Relaxed structures from a DFT study of these cases:
- HfCl4 adsorbed on a full inhibitor layer of (3-aminopropyl)triethoxysilane (bound by APTES + H* → SiC7H18NO2* + C2H6O; 1.4 per nm²) on amorphous SiO2 with 4.1 OH per nm²
- the reaction O-H* + HfCl4 → O-HfCl3* + HCl at a full inhibitor layer of (3-aminopropyl)triethoxysilane (bound by APTES + H* → SiC7H18NO2* + C2H6O; 1.4 per nm²) on amorphous SiO2 with 4.1 OH per nm²
- the reaction [C7H17NO2Si]H* + HfCl4 → [C7H17NO2Si]HfCl3* + HCl at a full inhibitor layer of (3-aminopropyl)triethoxysilane (bound by APTES + H* → SiC7H18NO2* + C2H6O; 1.4 per nm²) on amorphous SiO2 with 4.1 OH per nm²
- HfCl4 adsorbed on a full inhibitor layer of (3-aminopropyl)triethoxysilane (bound by APTES + H* → SiC7H18NO2* + C2H6O; 1.4 per nm²), less one molecule per cell, on amorphous SiO2 with 4.1 OH per nm²
- the reaction O-H* + HfCl4 → O-HfCl3* + HCl at a full inhibitor layer of (3-aminopropyl)triethoxysilane (bound by APTES + H* → SiC7H18NO2* + C2H6O; 1.4 per nm²), less one molecule per cell, on amorphous SiO2 with 4.1 OH per nm²
- the reaction [C7H17NO2Si]H* + HfCl4 → [C7H17NO2Si]HfCl3* + HCl at a full inhibitor layer of (3-aminopropyl)triethoxysilane (bound by APTES + H* → SiC7H18NO2* + C2H6O; 1.4 per nm²), less one molecule per cell, on amorphous SiO2 with 4.1 OH per nm²

They can include metastable forms and reference structures, such as a clean host or a free molecule. Learned potentials proposed many of the starting structures, and made any amorphous part.

A slab (C14Cl4H46HfN2O64Si31), relaxed in r2SCAN+rVV10 with the first 34 atoms held:
162
Lattice="12.0481 0 0 -0.1842 12.0409 0 0 0 30" pbc="T T F"
H 6.495 8.504 6
H 1.397 2.37 6.221
H 5.891 4.253 6.189
H 11.44 11.547 6.235
O 0.269 11.591 6.618
O 0.771 2.226 6.933
O 8.161 3.645 7.092
H 10.633 4.226 7.212
Si 6.606 3.958 7.436
Si 6.571 8.685 7.449
Si 0.771 0.764 7.654
O 7.192 10.182 7.744
H 2.94 4.14 7.884
Si 9.444 3.98 8.027
O 5.941 2.668 8.148
O 7.549 7.546 8.092
O 5.076 8.57 8.086
O 2.237 0.405 8.21
O 6.488 5.182 8.481
O 9.145 0.083 8.704
O 11.695 0.874 8.784
O 9.067 5.368 8.81
O 3.884 10.753 8.875
O 9.703 2.679 8.951
Si 7.654 6.183 8.968
Si 7.948 10.878 9.001
Si 3.326 0.06 9.346
Si 10.2 1.178 9.301
Si 4.285 9.267 9.312
O 8.806 9.659 9.647
O 2.968 8.441 9.835
O 6.863 11.426 10.101
O 5.329 9.28 10.562
O 2.308 11.819 10.685
Si 3.008 4.305 9.332
O 3.009 5.898 9.493
O 4.471 1.165 9.663
Si 5.362 2.519 9.665
O 4.37 3.743 9.988
O 1.787 3.616 10.151
O 7.313 6.448 10.527
Si 2.841 7.036 10.595
O 6.537 2.655 10.785
O 10.373 1.103 10.898
Si 9.181 9.463 11.218
O 1.395 6.822 11.305
O 10.68 9.978 11.441
O 11.724 3.286 11.573
O 4.109 7.06 11.619
Si 1.286 3.338 11.666
Si 7.119 11.513 11.704
O 9.064 3.188 11.788
O 8.99 7.956 11.752
O 8.013 0.879 11.93
Si 10.461 2.351 11.936
Si 4.973 8.416 11.929
Si 7.626 2.439 11.969
Si 7.654 7.056 11.982
Si 1.997 0.323 12.116
O 8.165 10.357 12.11
O 1.97 1.956 12.216
O 0.302 11.86 12.275
O 6.401 7.958 12.525
O 1.661 4.604 12.647
Si 11.479 10.584 12.702
Si 1.143 6.15 12.764
O 5.892 11.43 12.759
O 4.018 9.312 12.877
O 7.927 5.919 13.084
O 0.417 9.381 13.143
O 11.667 6.176 13.347
O 2.718 11.66 13.263
O 10.76 1.781 13.414
O 7.108 2.705 13.472
O 1.921 7.179 13.77
O 10.443 11.148 13.822
Si 3.366 10.337 13.951
H 5.053 5.001 14.178
Si 1.167 8.538 14.304
Si 10.303 0.598 14.419
H 7.906 10.282 14.44
Si 5.948 11.363 14.414
O 8.713 0.771 14.597
H 2.933 3.871 14.599
Si 8.444 5.836 14.628
Si 7.474 1.831 14.826
Si 11.166 6.71 14.819
O 9.589 7.007 14.79
O 2.29 9.539 14.879
O 7.07 10.315 14.915
O 4.524 10.822 14.947
O 9.253 4.472 14.951
O 6.232 0.802 15.051
H 5.32 3.558 15.116
C 4.886 4.56 15.168
O -0.027 8.006 15.262
C 3.38 4.451 15.414
H 2.923 5.444 15.391
H 8.701 3.785 15.483
H 5.665 8.309 15.581
O 7.242 6.071 15.663
O 11.09 0.775 15.807
H 10.747 4.859 15.833
H 1.155 3.486 15.919
O 7.737 2.801 16.035
O 11.472 5.534 15.957
H 2.362 0.953 16.194
H 4.077 8.519 16.347
Si 5.864 5.552 16.393
C 5.11 8.212 16.518
C 3.032 3.77 16.721
H 1.865 11.335 16.705
H 3.511 2.789 16.756
H 8.745 0.293 16.95
N 1.55 3.614 16.85
O 5.079 6.855 16.942
O 11.548 10.536 16.89
C 2.154 0.32 17.067
Si 11.537 0.078 17.218
H 1.33 2.743 17.342
H 5.689 10.122 17.316
H 7.737 2.454 17.36
Cl 1.904 6.856 17.469
H 11.635 8.593 17.45
H 4.22 0.196 17.588
H 3.39 4.343 17.578
C 5.744 9.068 17.594
O 0.916 0.756 17.664
O 6.119 4.65 17.742
H 6.796 8.804 17.724
Cl 10.638 3.49 17.841
C 11.549 9.555 17.941
C 8.826 0.024 18.005
H 8.433 10.992 18.046
C 3.27 0.414 18.081
Hf 0.324 5.197 18.06
H 6.736 0.391 18.376
H 1.596 9.699 18.411
C 10.244 0.301 18.54
H 3.318 1.412 18.52
N 7.748 2.206 18.478
H 5.222 8.927 18.543
H 10.581 9.575 18.454
C 7.703 0.741 18.74
H 7.67 6.672 18.723
H 8.6 2.632 18.844
H 10.341 1.313 18.934
H 6.953 2.7 18.873
C 0.635 9.743 18.926
H 2.934 11.737 18.888
C 6.128 5.209 19.063
H 5.322 5.942 19.158
Cl 10.861 6.611 19.22
H 8.283 5.115 19.258
C 7.467 5.829 19.386
H 10.283 11.674 19.377
H 0.565 10.696 19.456
H 0.613 8.936 19.659
H 7.748 0.568 19.818
H 5.897 4.388 19.753
Cl 1.446 4.27 19.907
H 7.49 6.193 20.416

A slab (C14Cl4H46HfN2O64Si31), relaxed in r2SCAN+rVV10 with the first 34 atoms held:
162
Lattice="12.0481 0 0 -0.1842 12.0409 0 0 0 30" pbc="T T F"
H 6.495 8.504 6
H 1.397 2.37 6.221
H 5.891 4.253 6.189
H 11.44 11.547 6.236
O 0.269 11.591 6.618
O 0.771 2.226 6.933
O 8.161 3.645 7.092
H 10.633 4.226 7.212
Si 6.606 3.958 7.436
Si 6.571 8.685 7.449
Si 0.771 0.764 7.654
O 7.192 10.182 7.744
H 2.94 4.14 7.884
Si 9.444 3.98 8.027
O 5.941 2.668 8.148
O 7.549 7.546 8.092
O 5.076 8.57 8.086
O 2.237 0.405 8.21
O 6.488 5.182 8.481
O 9.145 0.083 8.704
O 11.695 0.874 8.784
O 9.067 5.368 8.81
O 3.884 10.753 8.875
O 9.703 2.679 8.951
Si 7.654 6.183 8.968
Si 7.948 10.878 9.001
Si 3.326 0.06 9.346
Si 10.2 1.178 9.301
Si 4.285 9.267 9.312
O 8.806 9.659 9.647
O 2.968 8.441 9.835
O 6.863 11.426 10.101
O 5.329 9.28 10.562
O 2.308 11.819 10.685
Si 3.02 4.295 9.329
O 3.025 5.889 9.464
O 4.471 1.162 9.659
Si 5.366 2.511 9.667
O 4.385 3.742 9.992
O 1.807 3.589 10.144
O 7.297 6.445 10.518
Si 2.854 7.022 10.571
O 6.532 2.608 10.801
O 10.34 1.095 10.903
Si 9.183 9.462 11.217
O 1.4 6.801 11.253
O 11.715 3.278 11.525
O 10.665 9.995 11.489
O 4.13 7.032 11.586
Si 1.28 3.318 11.652
O 8.993 7.951 11.724
Si 7.095 11.49 11.707
O 9.03 3.175 11.789
Si 10.444 2.365 11.914
Si 4.97 8.398 11.92
Si 7.599 2.427 12.011
Si 7.657 7.059 11.96
Si 1.994 0.286 12.134
O 7.965 0.853 12.053
O 8.145 10.335 12.108
O 1.937 1.927 12.225
O 0.31 11.804 12.339
O 6.406 7.958 12.516
O 1.658 4.592 12.621
Si 1.13 6.149 12.716
O 5.843 11.339 12.723
Si 11.411 10.591 12.791
O 3.987 9.262 12.866
O 7.971 5.923 13.05
O 11.667 6.206 13.278
O 2.726 11.613 13.271
O 10.741 1.84 13.404
O 0.228 9.354 13.36
O 7.075 2.755 13.507
O 1.931 7.174 13.71
O 10.333 11.246 13.831
Si 3.35 10.27 13.963
H 7.795 10.082 14.206
Si 1.13 8.454 14.372
Si 5.931 11.3 14.377
Si 10.286 0.704 14.457
H 2.383 3.886 14.637
H 4.534 5.399 14.595
Si 8.393 6.011 14.621
O 8.753 1.025 14.833
O 9.663 7.019 14.782
Si 7.357 1.871 14.868
Si 11.216 6.507 14.858
O 2.266 9.484 14.887
O 7.147 10.358 14.864
O 4.533 10.731 14.945
O 6.198 0.752 14.968
O 8.881 4.55 15.159
H 9.857 4.581 15.41
O 7.134 6.556 15.449
O 0.088 7.768 15.402
H 5.176 4.079 15.554
C 4.68 5.054 15.626
C 2.549 3.736 15.703
O 11.328 5.193 15.736
O 11.227 0.846 15.755
H 3.107 2.806 15.832
H 10.088 9.756 15.93
H 2.043 0.469 16.115
H 0.809 2.649 16.121
H 7.79 3.585 16.079
H 0.468 4.318 16.05
O 7.227 2.79 16.182
H 2.739 5.823 16.222
N 1.209 3.562 16.341
C 3.316 4.898 16.311
Si 5.885 6.21 16.444
O 5.068 7.561 16.8
H 6.18 9.289 16.94
C 9.898 10.03 16.971
H 8.979 10.628 16.998
H 10.691 3.107 17.089
C 2.009 0.209 17.184
Si 11.367 0.365 17.332
H 1.771 11.159 17.251
H 4.135 0.38 17.411
H 1.284 3.613 17.358
H 3.432 4.714 17.385
H 8.912 8.188 17.419
H 3.777 9.768 17.427
H 10.347 5.303 17.517
O 11.01 10.801 17.452
C 5.589 8.639 17.592
O 0.831 0.782 17.772
O 6.645 5.562 17.751
H 10.661 8.199 17.768
C 9.738 8.786 17.814
C 3.228 0.733 17.903
H 9.169 1.205 17.947
H 3.241 1.827 17.903
C 10.522 2.884 18.148
H 8.494 3.592 18.099
H 8.921 5.758 18.222
C 4.435 9.389 18.21
C 10.185 1.398 18.316
H 5.458 3.98 18.357
N 9.792 5.249 18.382
H 6.252 8.239 18.368
C 9.422 3.814 18.626
H 11.452 3.11 18.678
C 5.975 4.84 18.799
Cl 0.745 5.789 18.777
H 4.805 10.231 18.797
H 3.234 0.398 18.94
H 3.855 8.737 18.866
H 9.527 9.04 18.854
H 4.237 6.13 18.99
H 10.2 1.111 19.371
H 6.761 4.449 19.448
C 5.034 5.707 19.605
H 9.227 3.676 19.694
H 5.581 6.525 20.075
Hf 10.876 6.098 20.216
H 4.57 5.112 20.394
Cl 8.601 6.545 20.792
Cl 11.659 8.153 20.989
Cl 11.349 4.412 21.729

A slab (C14Cl4H46HfN2O64Si31), relaxed in r2SCAN+rVV10 with the first 34 atoms held:
162
Lattice="12.0481 0 0 -0.1842 12.0409 0 0 0 30" pbc="T T F"
H 6.495 8.504 6
H 1.397 2.37 6.221
H 5.891 4.253 6.189
H 11.44 11.547 6.235
O 0.269 11.591 6.618
O 0.771 2.226 6.933
O 8.161 3.645 7.092
H 10.633 4.226 7.212
Si 6.606 3.958 7.436
Si 6.571 8.685 7.449
Si 0.771 0.764 7.654
O 7.192 10.182 7.744
H 2.94 4.14 7.884
Si 9.444 3.98 8.027
O 5.941 2.668 8.148
O 7.549 7.546 8.092
O 5.076 8.57 8.086
O 2.237 0.405 8.21
O 6.488 5.182 8.481
O 9.145 0.083 8.704
O 11.695 0.874 8.784
O 9.067 5.368 8.81
O 3.884 10.753 8.875
O 9.703 2.679 8.951
Si 7.654 6.183 8.968
Si 7.948 10.878 9.001
Si 3.326 0.06 9.346
Si 10.2 1.178 9.301
Si 4.285 9.267 9.312
O 8.806 9.659 9.647
O 2.968 8.441 9.835
O 6.863 11.426 10.101
O 5.329 9.28 10.562
O 2.308 11.819 10.685
Si 3.022 4.287 9.322
O 3.039 5.881 9.453
O 4.474 1.157 9.658
Si 5.368 2.506 9.668
O 4.38 3.731 9.999
O 1.793 3.572 10.108
O 7.319 6.421 10.534
Si 2.848 7.017 10.552
O 6.53 2.596 10.809
O 10.322 1.088 10.907
O 1.37 6.813 11.181
Si 9.167 9.457 11.221
O 11.701 3.262 11.513
O 10.637 10.021 11.497
Si 1.266 3.322 11.618
O 4.115 7.025 11.58
O 8.986 7.948 11.743
Si 7.081 11.483 11.707
O 9.022 3.162 11.805
Si 10.435 2.354 11.924
Si 4.956 8.393 11.913
Si 7.588 2.42 12.029
Si 7.653 7.044 11.984
Si 1.978 0.295 12.124
O 7.945 0.843 12.091
O 8.118 10.319 12.108
O 1.928 1.94 12.212
O 0.282 11.841 12.326
O 1.636 4.619 12.549
O 6.391 7.947 12.512
Si 1.099 6.167 12.644
O 5.809 11.319 12.692
O 3.966 9.262 12.843
Si 11.386 10.627 12.791
O 7.955 5.948 13.126
O 11.626 6.204 13.194
O 0.215 9.398 13.343
O 2.698 11.618 13.264
O 10.74 1.845 13.425
O 7.07 2.774 13.521
O 1.89 7.206 13.624
O 10.314 11.276 13.847
Si 3.329 10.269 13.943
H 3.053 3.646 14.053
H 4.669 5.682 14.176
H 7.663 9.915 14.172
Si 1.113 8.473 14.334
Si 5.908 11.287 14.344
Si 10.26 0.723 14.484
H 1.112 2.655 14.737
Si 8.306 6.116 14.716
Si 11.234 6.491 14.779
O 7.152 10.387 14.837
O 6.187 0.732 14.927
O 8.748 1.097 14.903
Si 7.307 1.887 14.889
O 9.69 6.961 14.851
O 2.257 9.477 14.863
O 4.513 10.728 14.918
C 2.892 3.621 15.128
H 5.358 4.374 15.108
C 4.76 5.29 15.196
O 0.066 7.763 15.33
N 1.452 3.38 15.362
O 8.558 4.689 15.433
O 7.115 6.946 15.433
H 3.509 2.802 15.519
H 0.261 4.585 15.464
H 2.661 5.735 15.455
C 3.359 4.94 15.723
O 11.52 5.187 15.66
O 11.203 0.795 15.812
H 9.795 9.574 16.001
H 7.456 3.639 16.127
H 2.18 0.678 16.172
O 7.041 2.754 16.212
Si 5.754 6.464 16.224
H 1.326 3.005 16.296
H 9.001 4.808 16.367
O 4.802 7.721 16.577
H 8.302 8.93 16.686
H 3.335 4.878 16.816
C 9.244 9.42 16.93
H 8.405 11.41 16.973
H 9.48 2.645 17.116
H 5.966 9.351 17.089
C 2.591 0.595 17.181
H 3.559 1.1 17.204
H 4.217 9.547 17.218
Si 11.004 0.796 17.426
C 5.041 8.86 17.412
H 2.561 11.58 17.4
H 10.079 6.059 17.546
O 6.363 5.709 17.556
H 9.833 8.767 17.574
C 8.965 10.728 17.617
H 11.644 3.785 17.78
H 5.142 4.063 17.827
N 9.451 5.323 17.851
Cl 0.754 9.473 17.903
H 1.483 2.273 18.038
C 10.069 2.287 17.965
O 10.232 11.378 17.965
O 0.389 0.527 18.226
C 1.673 1.21 18.207
H 8.591 5.774 18.155
C 5.57 4.882 18.415
C 10.929 3.429 18.528
H 8.425 10.601 18.556
H 9.359 1.967 18.735
H 4.751 5.474 18.839
C 5.091 8.501 18.88
C 10.085 4.613 18.982
H 7.213 3.676 19.071
H 5.93 7.84 19.104
H 2.073 1.108 19.215
H 4.162 8.015 19.185
H 11.495 3.066 19.392
C 6.444 4.316 19.506
H 5.202 9.409 19.477
H 9.298 4.25 19.645
H 10.704 5.301 19.566
Hf 11.711 10.772 19.599
H 6.919 5.115 20.078
H 5.849 3.712 20.194
Cl 10.405 8.996 20.404
Cl 10.723 0.438 20.844
Cl 1.61 10.946 20.899

A slab (C14Cl4H46HfN2O64Si31), relaxed in r2SCAN+rVV10 with the first 34 atoms held:
162
Lattice="12.0481 0 0 -0.1842 12.0409 0 0 0 30" pbc="T T F"
H 6.495 8.504 6
H 1.397 2.37 6.221
H 5.891 4.253 6.189
H 11.44 11.547 6.235
O 0.269 11.591 6.618
O 0.771 2.226 6.933
O 8.161 3.645 7.092
H 10.633 4.226 7.212
Si 6.606 3.958 7.436
Si 6.571 8.685 7.449
Si 0.771 0.764 7.654
O 7.192 10.182 7.744
H 2.94 4.14 7.884
Si 9.444 3.98 8.027
O 5.941 2.668 8.148
O 7.549 7.546 8.092
O 5.076 8.57 8.086
O 2.237 0.405 8.21
O 6.488 5.182 8.481
O 9.145 0.083 8.704
O 11.695 0.874 8.784
O 9.067 5.368 8.81
O 3.884 10.753 8.875
O 9.703 2.679 8.951
Si 7.654 6.183 8.968
Si 7.948 10.878 9.001
Si 3.326 0.06 9.346
Si 10.2 1.178 9.301
Si 4.285 9.267 9.312
O 8.806 9.659 9.647
O 2.968 8.441 9.835
O 6.863 11.426 10.101
O 5.329 9.28 10.562
O 2.308 11.819 10.685
Si 3.018 4.293 9.33
O 3.018 5.89 9.456
O 4.468 1.164 9.659
Si 5.367 2.511 9.666
O 4.385 3.743 9.991
O 1.806 3.597 10.155
O 7.333 6.421 10.547
Si 2.847 7.018 10.566
O 6.538 2.608 10.794
O 10.345 1.096 10.904
Si 9.193 9.461 11.213
O 1.394 6.787 11.255
O 10.686 9.986 11.467
O 11.727 3.274 11.554
O 4.128 7.023 11.577
Si 1.294 3.317 11.668
O 9.005 7.952 11.733
Si 7.109 11.48 11.708
O 9.039 3.175 11.779
Si 10.449 2.362 11.919
Si 4.96 8.396 11.902
Si 7.604 2.43 12.006
Si 7.658 7.078 11.992
Si 1.999 0.291 12.132
O 7.957 0.855 12.071
O 8.172 10.346 12.085
O 1.953 1.926 12.223
O 0.317 11.808 12.349
O 6.396 7.992 12.504
O 1.683 4.586 12.64
Si 1.144 6.132 12.721
O 5.845 11.305 12.704
O 3.955 9.252 12.828
Si 11.405 10.595 12.776
O 7.913 6.059 13.213
O 11.686 6.15 13.326
O 2.745 11.63 13.266
O 10.723 1.825 13.413
O 0.224 9.361 13.355
O 7.092 2.794 13.494
O 1.935 7.186 13.693
O 10.314 11.239 13.805
Si 3.367 10.28 13.929
Si 1.147 8.478 14.35
Si 10.236 0.679 14.435
Si 5.965 11.295 14.355
Si 8.242 6.288 14.804
O 6.191 0.76 14.901
O 8.742 1.08 14.881
Si 7.32 1.913 14.866
H 2.834 5.116 14.93
Si 11.25 6.522 14.877
O 9.721 6.996 14.889
O 2.297 9.486 14.861
H 7.274 9.536 14.86
O 7.269 10.502 14.859
O 4.576 10.679 14.905
H 4.22 7.21 15.364
O 7.217 7.433 15.422
O 0.135 7.777 15.4
H 5.17 4.855 15.644
O 8.244 4.978 15.674
H 2.03 0.731 15.772
O 11.188 0.715 15.761
H 3.03 3.699 15.941
C 3.057 4.791 15.947
O 11.509 5.281 15.884
H 7.512 3.761 15.996
H 10.017 9.896 16.136
O 7.132 2.824 16.158
H 0.417 5.178 16.218
C 4.444 5.287 16.34
C 4.537 6.814 16.338
H 3.47 1.491 16.476
C 2.564 0.923 16.705
H 10.386 3.2 16.732
Si 6.209 7.519 16.704
N 1.962 5.268 16.814
H 8.95 5.149 16.919
H 2.002 6.284 16.878
H 8.631 9.118 16.899
H 3.84 7.249 17.068
O 6.082 9.091 17.107
C 9.553 9.663 17.095
H 2.679 12.01 17.135
H 1.343 2.635 17.237
H 4.116 9.743 17.173
Si 11.083 1.009 17.337
H 4.713 4.892 17.327
H 8.522 11.55 17.288
H 5.648 11.718 17.314
H 9.072 2.296 17.409
C 10.125 2.559 17.585
H 10.441 5.6 17.614
C 1.706 1.699 17.673
H 10.235 9.033 17.666
H 2.1 4.928 17.762
C 5.002 9.722 17.812
Cl 0.98 9.841 17.751
N 9.461 5.456 17.867
O 6.947 6.71 17.943
C 9.198 10.908 17.86
O 0.529 0.928 18.067
H 9.005 6.344 18.079
C 5.413 11.123 18.197
O 10.402 11.697 18.172
H 2.234 1.919 18.601
H 4.753 9.148 18.712
H 4.6 11.607 18.739
H 8.744 10.685 18.825
H 6.289 11.104 18.848
C 10.257 3.335 18.896
H 8.255 4.148 18.942
H 11.282 3.707 19.018
C 9.288 4.501 18.99
H 5.338 7.023 19.234
C 6.413 6.803 19.271
Hf 0.101 11.204 19.53
H 7.046 8.833 19.611
H 6.516 5.816 19.73
H 10.076 2.686 19.754
H 9.431 5.038 19.93
C 7.142 7.854 20.08
H 8.206 7.62 20.162
Cl 11.078 9.36 20.542
Cl 2.243 11.54 20.45
Cl 11.319 0.753 21.022
H 6.731 7.91 21.09

A slab (C14H46N2O64Si31), relaxed in r2SCAN+rVV10 with the first 34 atoms held:
157
Lattice="12.0481 0 0 -0.1842 12.0409 0 0 0 27.5" pbc="T T F"
H 6.495 8.504 6
H 1.397 2.37 6.221
H 5.891 4.253 6.189
H 11.44 11.547 6.235
O 0.269 11.591 6.618
O 0.771 2.226 6.933
O 8.161 3.645 7.092
H 10.633 4.226 7.212
Si 6.606 3.958 7.436
Si 6.571 8.685 7.449
Si 0.771 0.764 7.654
O 7.192 10.182 7.743
H 2.94 4.14 7.884
Si 9.444 3.98 8.027
O 5.941 2.668 8.148
O 7.549 7.546 8.092
O 5.076 8.57 8.086
O 2.237 0.405 8.21
O 6.488 5.182 8.481
O 9.145 0.083 8.704
O 11.695 0.874 8.784
O 9.067 5.368 8.81
O 3.884 10.753 8.875
O 9.703 2.679 8.951
Si 7.654 6.183 8.968
Si 7.948 10.878 9
Si 3.326 0.06 9.347
Si 10.2 1.178 9.301
Si 4.285 9.267 9.312
O 8.806 9.659 9.647
O 2.968 8.441 9.835
O 6.863 11.426 10.101
O 5.329 9.28 10.562
O 2.308 11.819 10.685
Si 3.018 4.289 9.327
O 3.015 5.884 9.472
O 4.471 1.162 9.659
Si 5.367 2.511 9.669
O 4.382 3.741 9.993
O 1.799 3.569 10.122
O 7.298 6.46 10.515
Si 2.849 7.024 10.572
O 6.525 2.606 10.812
O 10.348 1.1 10.902
Si 9.175 9.463 11.219
O 1.391 6.809 11.254
O 11.712 3.296 11.529
O 10.662 9.989 11.485
Si 1.279 3.313 11.635
O 4.121 7.037 11.591
O 8.992 7.955 11.744
Si 7.09 11.5 11.707
O 9.025 3.171 11.775
Si 10.442 2.373 11.912
Si 4.97 8.399 11.924
Si 7.594 2.431 12.026
Si 7.655 7.057 11.966
Si 1.99 0.281 12.131
O 7.967 0.858 12.06
O 8.137 10.339 12.107
O 1.923 1.921 12.214
O 0.311 11.788 12.343
O 6.402 7.948 12.525
O 1.7 4.586 12.589
Si 1.161 6.13 12.712
O 5.832 11.357 12.715
Si 11.401 10.584 12.79
O 3.992 9.269 12.868
O 7.968 5.9 13.025
O 11.707 6.121 13.318
O 2.724 11.619 13.27
O 10.765 1.833 13.394
O 0.201 9.338 13.371
O 7.074 2.77 13.519
O 1.935 7.182 13.698
O 10.32 11.241 13.822
Si 3.357 10.281 13.962
H 7.809 10.154 14.2
H 2.595 3.337 14.321
H 4.648 5.118 14.258
Si 10.294 0.704 14.448
Si 1.131 8.453 14.365
Si 5.93 11.345 14.372
Si 8.511 5.701 14.54
O 9.169 4.215 14.633
O 8.773 1.037 14.841
O 6.216 0.796 14.947
Si 7.394 1.918 14.903
Si 11.282 6.439 14.887
O 9.698 6.781 14.879
O 2.262 9.49 14.877
O 7.138 10.383 14.853
O 4.532 10.764 14.945
H 10.014 4.2 15.115
H 5.156 3.773 15.25
C 4.693 4.764 15.295
H 0.75 2.477 15.437
C 2.615 3.361 15.407
O 0.098 7.742 15.402
H 2.675 5.51 15.563
O 7.319 5.955 15.574
O 11.258 0.826 15.735
H 3.219 2.505 15.734
H 0.256 4.462 15.801
O 11.505 5.149 15.823
N 1.226 3.252 15.896
C 3.274 4.648 15.871
H 10.028 9.696 15.872
H 2.017 0.355 16.154
O 7.245 2.767 16.239
Si 5.838 5.845 16.257
O 5.169 7.323 16.346
H 7.989 3.248 16.724
H 6.136 9.092 16.73
H 1.236 2.99 16.88
C 9.847 9.997 16.907
H 8.95 10.629 16.916
H 3.28 4.667 16.967
H 3.676 9.35 17.143
C 1.983 0.086 17.218
H 9.65 4.714 17.25
Si 11.355 0.308 17.301
C 5.564 8.338 17.277
H 1.739 11.036 17.279
H 4.111 0.228 17.445
H 8.822 8.179 17.382
O 10.988 10.736 17.37
H 9.235 1.403 17.663
H 5.058 3.523 17.72
O 0.811 0.662 17.815
H 11.251 3.121 17.846
N 8.946 4.195 17.768
O 6.125 5.303 17.781
H 10.552 8.164 17.764
C 9.649 8.776 17.773
C 3.209 0.6 17.934
H 3.236 1.692 17.917
C 4.333 8.942 17.911
H 8.195 4.852 17.974
H 6.214 7.906 18.047
C 10.135 1.297 18.282
C 5.562 4.173 18.441
H 3.781 8.188 18.476
H 4.615 9.749 18.592
C 10.663 2.689 18.665
H 9.427 9.058 18.804
H 6.389 3.585 18.852
H 3.209 0.276 18.975
C 9.569 3.695 19.003
H 3.794 5.198 19.14
H 9.827 0.758 19.183
H 11.352 2.593 19.507
C 4.625 4.616 19.543
H 8.796 3.218 19.613
H 9.994 4.515 19.597
H 4.218 3.748 20.067
H 5.154 5.24 20.266
